Relaxed structures: Pm-3m SmRh(100) on Fm-3m KH(100)

5 cells of SmRh(100) on 4 of KH(100), with [02-1] along [011]; the film is strained by +2.5% and +2.5% in the plane and −1.8% along its normal. The learned potential PET-MAD placed the film on the substrate, for up to three pairs of terminations. DFT then relaxed up to 6 Å on each side of the interface, with the rest of the substrate held and the rest of the film rigid, and the same atoms of each slab alone.

The interface (28 H, 28 K, 20 Rh and 20 Sm atoms), relaxed in r2SCAN+rVV10:
96
Lattice="7.9528 0 0 0 7.9528 0 0 0 44.8" pbc="T T F"
K 0 0 7.265
K 3.976 0 7.265
H 1.983 1.987 7.311
H 5.959 1.987 7.311
K 0 3.976 7.265
K 3.976 3.976 7.265
H 1.983 5.963 7.311
H 5.959 5.963 7.311
H 3.975 0.004 10.075
H 7.951 0.004 10.075
K 1.997 1.996 10.079
K 5.974 1.996 10.079
H 3.975 3.98 10.075
H 7.951 3.98 10.075
K 1.997 5.972 10.079
K 5.974 5.972 10.079
K 0 0 12.886
K 3.976 0 12.886
H 1.988 1.988 12.886
H 5.965 1.988 12.886
K 0 3.976 12.886
K 3.976 3.976 12.886
H 1.988 5.965 12.886
H 5.965 5.965 12.886
H 0 0 15.698
H 3.976 0 15.698
K 1.988 1.988 15.698
K 5.965 1.988 15.698
H 0 3.976 15.698
H 3.976 3.976 15.698
K 1.988 5.965 15.698
K 5.965 5.965 15.698
K 0 0 18.509
K 3.976 0 18.509
H 1.988 1.988 18.509
H 5.965 1.988 18.509
K 0 3.976 18.509
K 3.976 3.976 18.509
H 1.988 5.965 18.509
H 5.965 5.965 18.509
K 2.053 5.941 21.234
H 3.971 0.008 21.28
K 1.958 1.928 21.31
K 5.956 1.959 21.346
H 3.952 3.933 21.279
H 0.033 7.902 21.278
H 0.029 3.977 21.403
K 5.947 5.969 21.512
K 3.302 3.787 24.115
K 0.663 7.393 24.132
K 4.218 0.239 24.155
K 7.6 3.535 24.244
H 1.802 1.673 24.557
H 5.353 2.507 24.659
H 2.847 6.113 24.664
H 6.298 6.835 24.728
Rh 1.83 1.401 26.277
Rh 5.095 2.612 26.348
Rh 3.129 6.02 26.344
Rh 6.438 7.35 26.349
Rh 0.274 4.43 26.827
Sm 5.672 5.102 27.53
Sm 4.141 0.35 27.631
Sm 7.367 1.913 27.588
Sm 2.651 3.569 27.679
Sm 0.94 6.854 27.682
Rh 1.801 1.205 29.4
Rh 4.98 2.724 29.405
Rh 3.36 5.969 29.413
Rh 6.504 7.535 29.412
Rh 0.177 4.357 29.55
Sm 4.161 0.379 31.001
Sm 7.342 1.969 31.001
Sm 2.57 3.56 31.001
Sm 5.751 5.15 31.001
Sm 0.98 6.741 31.001
Rh 1.775 1.174 32.703
Rh 4.956 2.765 32.703
Rh 0.184 4.355 32.703
Rh 3.365 5.946 32.703
Rh 6.547 7.536 32.703
Sm 4.163 0.382 34.302
Sm 7.344 1.972 34.302
Sm 2.572 3.563 34.302
Sm 5.754 5.153 34.302
Sm 0.982 6.744 34.302
Rh 1.771 1.17 36.059
Rh 4.952 2.761 36.059
Rh 0.181 4.351 36.059
Rh 3.362 5.942 36.059
Rh 6.543 7.532 36.059
Sm 4.154 0.374 37.531
Sm 7.336 1.965 37.531
Sm 2.564 3.555 37.531
Sm 5.745 5.146 37.531
Sm 0.973 6.736 37.531

The strained slab of Pm-3m SmRh(100) alone (20 Rh and 20 Sm atoms), relaxed in r2SCAN+rVV10:
40
Lattice="7.9528 0 0 0 7.9528 0 0 0 24" pbc="T T F"
Rh 1.796 1.163 6.541
Rh 4.977 2.753 6.541
Rh 0.205 4.344 6.541
Rh 3.386 5.934 6.541
Rh 6.567 7.525 6.541
Sm 4.181 0.368 7.572
Sm 7.363 1.958 7.572
Sm 2.591 3.549 7.572
Sm 5.772 5.139 7.572
Sm 1 6.73 7.572
Rh 1.796 1.164 9.418
Rh 4.977 2.755 9.418
Rh 0.205 4.345 9.418
Rh 3.387 5.936 9.418
Rh 6.568 7.527 9.418
Sm 4.182 0.371 10.934
Sm 7.363 1.961 10.934
Sm 2.592 3.552 10.934
Sm 5.773 5.142 10.934
Sm 1.001 6.733 10.934
Rh 1.796 1.166 12.636
Rh 4.977 2.756 12.636
Rh 0.206 4.347 12.636
Rh 3.387 5.938 12.636
Rh 6.568 7.528 12.636
Sm 4.184 0.374 14.235
Sm 7.365 1.964 14.235
Sm 2.594 3.555 14.235
Sm 5.775 5.145 14.235
Sm 1.003 6.736 14.235
Rh 1.792 1.162 15.992
Rh 4.974 2.753 15.992
Rh 0.202 4.343 15.992
Rh 3.383 5.934 15.992
Rh 6.564 7.524 15.992
Sm 4.176 0.366 17.463
Sm 7.357 1.956 17.463
Sm 2.585 3.547 17.463
Sm 5.766 5.138 17.463
Sm 0.995 6.728 17.463

The interface (28 H, 28 K, 20 Rh and 20 Sm atoms), relaxed in r2SCAN+rVV10:
96
Lattice="7.9528 0 0 0 7.9528 0 0 0 44.8" pbc="T T F"
K 0 0 6.836
K 3.976 0 6.836
K 0 3.976 6.836
K 3.976 3.976 6.836
H 1.983 1.987 6.882
H 5.959 1.987 6.882
H 1.983 5.963 6.882
H 5.959 5.963 6.882
H 3.975 0.004 9.646
H 7.951 0.004 9.646
K 1.997 1.996 9.649
K 5.974 1.996 9.649
H 3.975 3.98 9.646
H 7.951 3.98 9.646
K 1.997 5.972 9.649
K 5.974 5.972 9.649
K 0 0 12.456
K 3.976 0 12.456
H 1.988 1.988 12.456
H 5.965 1.988 12.456
K 0 3.976 12.456
K 3.976 3.976 12.456
H 1.988 5.965 12.456
H 5.965 5.965 12.456
H 0 0 15.268
H 3.976 0 15.268
K 1.988 1.988 15.268
K 5.965 1.988 15.268
H 0 3.976 15.268
H 3.976 3.976 15.268
K 1.988 5.965 15.268
K 5.965 5.965 15.268
K 0 0 18.08
K 3.976 0 18.08
H 1.988 1.988 18.08
H 5.965 1.988 18.08
K 0 3.976 18.08
K 3.976 3.976 18.08
H 1.988 5.965 18.08
H 5.965 5.965 18.08
K 5.956 1.985 20.786
K 2.006 5.966 20.774
K 5.973 5.971 20.834
H 0.042 0.009 20.885
H 3.957 0.051 20.894
H 0.021 3.925 20.899
H 3.92 3.936 20.892
K 1.973 1.972 21.053
H 5.963 5.944 23.316
K 4.423 0.373 23.849
K 7.452 3.59 23.818
K 3.628 4.398 23.798
K 0.465 7.396 23.861
H 1.909 1.85 24.203
H 5.217 2.724 24.793
H 2.871 6.65 24.827
Sm 1.805 1.77 26.861
Sm 5.109 3.23 27.064
Sm 3.316 6.457 27.067
Sm 6.561 0.098 27.217
Sm 0.233 4.97 27.276
Rh 4.143 0.945 28.538
Rh 7.456 2.497 28.62
Rh 2.642 4.015 28.56
Rh 1.041 7.361 28.623
Rh 5.747 5.708 28.651
Sm 1.84 1.727 30.342
Sm 5.012 3.312 30.396
Sm 3.415 6.491 30.397
Sm 6.59 0.141 30.451
Sm 0.244 4.906 30.469
Rh 4.214 0.928 32.05
Rh 7.395 2.519 32.05
Rh 2.623 4.109 32.05
Rh 5.804 5.7 32.05
Rh 1.033 7.29 32.05
Sm 6.6 0.133 33.752
Sm 1.828 1.723 33.752
Sm 5.009 3.314 33.752
Sm 0.237 4.905 33.752
Sm 3.419 6.495 33.752
Rh 4.214 0.924 35.304
Rh 7.395 2.515 35.304
Rh 2.624 4.105 35.304
Rh 5.805 5.696 35.304
Rh 1.033 7.286 35.304
Sm 6.597 0.121 37.077
Sm 1.826 1.712 37.077
Sm 5.007 3.302 37.077
Sm 0.235 4.893 37.077
Sm 3.416 6.483 37.077
Rh 4.21 0.913 38.157
Rh 7.391 2.504 38.157
Rh 2.62 4.095 38.157
Rh 5.801 5.685 38.157
Rh 1.029 7.276 38.157

The strained slab of Pm-3m SmRh(100) alone (20 Rh and 20 Sm atoms), relaxed in r2SCAN+rVV10:
40
Lattice="7.9528 0 0 0 7.9528 0 0 0 24" pbc="T T F"
Sm 6.613 0.136 6.407
Sm 1.841 1.726 6.407
Sm 5.022 3.317 6.407
Sm 0.251 4.908 6.407
Sm 3.432 6.498 6.407
Rh 4.227 0.931 7.896
Rh 7.408 2.522 7.896
Rh 2.637 4.112 7.896
Rh 5.818 5.703 7.896
Rh 1.046 7.294 7.896
Sm 6.613 0.137 9.722
Sm 1.841 1.727 9.722
Sm 5.023 3.318 9.722
Sm 0.251 4.908 9.722
Sm 3.432 6.499 9.722
Rh 4.227 0.932 11.354
Rh 7.409 2.522 11.354
Rh 2.637 4.113 11.354
Rh 5.818 5.703 11.354
Rh 1.046 7.294 11.354
Sm 6.613 0.136 13.056
Sm 1.842 1.727 13.056
Sm 5.023 3.318 13.056
Sm 0.251 4.908 13.056
Sm 3.432 6.499 13.056
Rh 4.228 0.928 14.608
Rh 7.409 2.518 14.608
Rh 2.637 4.109 14.608
Rh 5.819 5.699 14.608
Rh 1.047 7.29 14.608
Sm 6.611 0.125 16.381
Sm 1.839 1.715 16.381
Sm 5.02 3.306 16.381
Sm 0.249 4.896 16.381
Sm 3.43 6.487 16.381
Rh 4.224 0.917 17.461
Rh 7.405 2.507 17.461
Rh 2.633 4.098 17.461
Rh 5.814 5.689 17.461
Rh 1.043 7.279 17.461
